Relaxed structures from a DFT study of F on O's site next to a vacancy of Y in Y2O3 (Ia-3)

They can include metastable forms and reference structures, such as a clean host or a free molecule. Learned potentials proposed many of the starting structures, and made any amorphous part.

A periodic cell (FO191Y127, charge -2), relaxed in r2SCAN:
319
Lattice="-10.6089 10.6089 10.6089 -10.6089 -10.6089 -10.6089 10.6089 -10.6089 10.6089" pbc="T T T"
O -9.336 -11.775 -9.007
O -9.329 -9.479 -6.916
O -6.913 -11.889 -6.463
O -8.963 -6.636 -6.476
Y -10.593 -7.945 -5.675
Y -7.954 -10.26 -5.307
Y -13.231 -5.645 -5.323
Y -5.32 -7.93 -4.961
O -8.996 -11.883 -4.146
O -6.929 -6.572 -4.119
O -6.463 -14.301 -4.027
O -4.153 -12.206 -4.032
O -9.453 -9.004 -4.033
O -11.754 -6.912 -4.035
O -4.037 -17.075 -3.691
O -6.584 -9.44 -3.693
O -14.629 -6.458 -3.703
O -4.031 -6.452 -3.691
O -9.34 -4.11 -3.606
Y -7.958 -13.256 -2.652
Y -10.266 -10.604 -2.657
Y -4.965 -10.597 -2.655
Y -13.257 -7.952 -2.662
Y -7.967 -7.945 -2.66
Y -10.955 -5.291 -2.65
Y -5.671 -5.297 -2.654
Y -2.655 -2.663 -2.653
Y -2.652 -18.562 -2.646
Y -2.647 -13.25 -2.639
Y -2.653 -7.96 -2.648
Y -7.96 -2.647 -2.647
O -4.04 -14.741 -1.609
O -6.587 -11.759 -1.611
O -9.348 -6.469 -1.595
O -14.644 -4.146 -1.601
O -4.032 -4.15 -1.602
O -4.155 -8.987 -1.276
O -6.479 -6.91 -1.264
O -11.776 -3.69 -1.258
O -9.461 -1.587 -1.26
O -3.713 -11.868 -1.166
O -9.011 -9.335 -1.157
O -12.229 -6.579 -1.154
O -1.603 -6.587 -1.155
O -3.695 -1.277 -1.164
O -1.614 -17.184 -1.148
O -6.916 -4.025 -1.133
O -14.311 -1.275 -1.146
Y -5.304 -13.253 -0.344
Y -10.617 -7.956 -0.346
Y -15.917 -2.655 -0.344
Y -5.306 -2.652 -0.344
Y -2.641 -15.541 0.017
Y -7.964 -10.95 -0.001
Y -2.66 -10.26 0.012
Y -7.966 -5.649 0.001
Y -13.264 -4.956 0.002
Y -2.653 -4.967 -0.002
Y -18.565 -0.349 -0.001
Y -7.957 -0.339 0.005
Y -5.316 -7.952 0.345
Y -10.61 -2.651 0.349
Y -0.002 -2.656 0.344
Y 0.05 -13.22 0.372
O -3.701 -17.184 1.156
O -1.701 -11.864 1.194
O -6.928 -9.33 1.159
O -14.305 -6.569 1.169
O -3.711 -6.572 1.156
O -9.007 -4.029 1.164
O -12.216 -1.277 1.165
O -1.612 -1.281 1.151
O -1.167 -19.625 1.261
O 1.19 -17.615 1.261
O -4.175 -14.299 1.279
O -6.473 -12.21 1.274
O -11.776 -8.996 1.276
O -1.191 -8.968 1.274
O -9.462 -6.913 1.28
O 1.154 -6.91 1.275
O -14.756 -3.692 1.28
O -4.145 -3.693 1.274
O -17.075 -1.622 1.276
O -6.464 -1.607 1.278
O 1.125 -11.53 1.397
O -1.335 -14.737 1.643
O -9.34 -11.765 1.609
O -4.052 -9.438 1.613
O -6.59 -6.462 1.615
O -11.886 -4.147 1.616
O -1.276 -4.147 1.607
O -9.334 -1.159 1.616
O -14.627 1.145 1.611
O -4.033 1.157 1.6
Y -2.638 -18.557 2.644
Y 0.372 -15.861 2.612
Y -0.348 -10.611 2.632
Y -4.966 -5.301 2.649
Y -2.652 -2.653 2.649
Y -0.344 0.002 2.646
Y -13.258 2.648 2.648
Y -4.956 -15.908 2.656
Y -2.651 -13.251 2.664
Y -5.657 -10.607 2.656
Y -7.966 -7.956 2.654
Y -2.665 -7.955 2.654
Y 2.645 -7.96 2.652
Y -13.26 -7.947 2.656
Y -15.569 -5.301 2.658
Y -10.267 -5.302 2.658
Y 0.344 -5.304 2.65
Y -13.261 -2.652 2.658
Y -7.958 -2.651 2.655
Y 2.652 -2.652 2.653
Y -16.254 -0.002 2.651
Y -10.952 -0.003 2.658
Y -5.646 0.002 2.65
Y -7.951 2.654 2.654
O -1.271 -17.096 3.675
O -4.056 -11.754 3.72
O -9.345 -9.449 3.695
O 1.255 -9.424 3.728
O -11.888 -6.457 3.706
O -1.285 -6.448 3.694
O -6.584 -4.143 3.686
O -14.636 -1.163 3.698
O -4.026 -1.157 3.687
O -9.327 1.158 3.691
O -6.474 -9 4.029
O -4.162 -6.904 4.031
O -9.452 -3.695 4.028
O 1.16 -3.692 4.029
O -11.77 -1.612 4.032
O -1.157 -1.615 4.023
O -17.054 1.592 4.034
O -6.456 1.612 4.025
O -14.727 3.675 4.031
O -4.137 3.695 4.025
O -1.18 -12.192 4.05
O -6.928 -11.884 4.145
O -9.009 -6.582 4.147
O -3.699 -4.028 4.142
O -6.906 -1.272 4.141
O -12.208 1.268 4.149
O -1.605 1.266 4.131
O -8.994 4.03 4.146
O -3.715 -14.641 4.163
O 0.947 -14.516 4.182
O -1.641 -9.299 4.168
O 1.597 -6.564 4.151
O -14.305 -4.03 4.152
F 3.84 -11.798 4.341
Y -5.306 -13.257 4.963
Y -10.617 -7.956 4.969
Y -0.024 -7.94 4.955
Y -5.306 -2.654 4.958
Y -15.913 -2.648 4.963
Y -10.599 2.644 4.959
Y 2.614 -15.545 5.254
Y -2.652 -10.948 5.309
Y -7.965 -10.266 5.303
Y 2.595 -10.199 5.345
Y -13.262 -5.646 5.319
Y -2.662 -5.646 5.306
Y -7.957 -4.964 5.307
Y 2.65 -4.957 5.305
Y -13.262 -0.34 5.311
Y -2.647 -0.343 5.297
Y -7.949 0.344 5.307
Y -13.246 4.94 5.301
Y 0.003 -13.281 5.635
Y 0.002 -2.649 5.647
Y -5.293 2.658 5.645
Y -5.308 -7.961 5.65
Y 5.297 -7.961 5.651
Y -10.609 -2.654 5.656
O -8.998 -1.278 6.437
O -1.63 -14.637 6.488
O -9.007 -11.89 6.46
O 1.624 -11.86 6.455
O -3.705 -9.333 6.476
O -6.917 -6.59 6.452
O 3.693 -6.575 6.467
O -12.226 -4.028 6.471
O -1.602 -4.031 6.453
O -14.31 1.285 6.462
O -3.685 1.277 6.454
O -6.903 4.037 6.456
O -6.469 -14.302 6.58
O 4.149 -14.262 6.633
O -4.154 -12.219 6.59
O 6.472 -12.241 6.579
O -9.458 -9.01 6.574
O 1.153 -8.976 6.593
O -11.772 -6.908 6.588
O -1.166 -6.906 6.581
O -6.455 -3.717 6.556
O -4.136 -1.611 6.562
O -9.435 1.608 6.57
O -11.758 3.683 6.582
O -1.291 -11.745 6.943
O -6.582 -9.466 6.905
O 4.018 -9.438 6.93
O -4.029 -6.473 6.906
O -9.341 -4.16 6.898
O 1.276 -4.143 6.912
O -11.883 -1.153 6.909
O -1.268 -1.157 6.904
O -6.565 1.169 6.901
O -9.336 6.459 6.912
Y -5.644 5.307 7.949
Y -2.651 -13.256 7.959
Y -10.269 -10.614 7.953
Y -4.96 -10.61 7.96
Y 0.336 -10.61 7.966
Y 5.649 -10.622 7.95
Y -7.954 -7.961 7.957
Y -2.656 -7.956 7.958
Y 2.656 -7.941 7.977
Y -10.953 -5.287 7.988
Y -5.647 -5.309 7.96
Y -0.346 -5.301 7.956
Y 4.963 -5.295 7.961
Y -7.95 -2.664 7.962
Y -2.654 -2.656 7.952
Y -10.241 -0.014 7.966
Y -4.958 -0.011 7.95
Y -7.949 2.644 7.957
Y -10.951 5.294 7.963
Y -7.961 7.954 7.956
O -6.563 -1.192 8.917
O -6.582 -11.773 9
O 4.033 -11.751 9.02
O -1.269 -9.441 9.007
O -9.338 -6.492 8.972
O 1.278 -6.451 9.007
O -4.003 -4.165 8.977
O -11.88 1.149 9
O -1.279 1.159 8.999
O -9.33 4.141 9
O -4.133 -9.011 9.335
O 6.457 -9.004 9.33
O -6.442 -6.946 9.305
O 4.149 -6.903 9.341
O -11.794 -3.672 9.337
O -1.149 -3.693 9.328
O -9.434 -1.633 9.278
O 1.157 -1.607 9.332
O -4.149 1.614 9.333
O -6.457 3.708 9.331
O -11.766 6.904 9.337
O -9.456 8.991 9.33
O -9.001 -9.355 9.439
O -1.599 -6.579 9.443
O -6.89 -4.048 9.43
O -3.669 -1.273 9.424
O -8.976 1.277 9.425
O -6.918 6.578 9.447
O 1.611 -9.323 9.457
O 3.691 -4.024 9.451
Y -10.597 -7.96 10.262
Y -0.001 -7.951 10.268
Y -5.311 -2.639 10.272
Y -10.595 2.622 10.266
Y -2.649 -10.266 10.61
Y 7.955 -10.265 10.605
Y -7.976 -5.641 10.611
Y 2.656 -5.641 10.616
Y -2.656 -4.964 10.606
Y -7.925 -0.367 10.649
Y -2.667 0.346 10.602
Y -7.959 4.958 10.608
Y -5.303 -7.959 10.947
Y 5.312 -7.953 10.956
Y -0.003 -2.65 10.951
Y -5.31 2.667 10.952
O -9.222 -4.185 11.538
O -3.668 -6.607 11.747
O -6.237 -1.384 11.748
O -6.891 -9.36 11.756
O 3.696 -9.329 11.769
O 1.612 -4.025 11.768
O -1.607 -1.267 11.758
O -6.919 1.343 11.773
O -9.002 6.578 11.767
O -1.145 -9.008 11.884
O 1.163 -6.909 11.885
O -4.129 -3.718 11.875
O -6.56 -6.484 12.199
O 4.03 -6.461 12.221
O -1.262 -4.144 12.208
O -4.025 1.182 12.227
O -6.582 4.169 12.223
Y -2.661 -2.654 13.241
Y -5.62 0.008 13.215
Y -7.948 -7.957 13.252
Y -4.973 -5.314 13.267
Y 0.345 -5.303 13.26
Y 2.65 -2.649 13.262
Y -0.354 0.002 13.26
O -1.257 -6.476 14.301
O 4.023 -4.143 14.304
O -4.05 -1.188 14.308
O -6.579 6.466 14.311
O -6.413 -4.342 14.525
O 1.154 -3.696 14.638
O -1.162 -1.606 14.634
O -4.153 3.695 14.645
O -3.605 -4.037 14.748
O -6.497 1.597 14.66
O -1.619 1.275 14.758
Y -5.273 -2.772 15.561
Y 2.653 -4.959 15.913
Y -2.671 -0.364 15.907
Y -0.01 -2.658 16.256
O -1.602 -4.043 17.082
O -3.705 1.268 17.069
O -1.279 -1.168 17.517
O -1.281 1.152 19.598
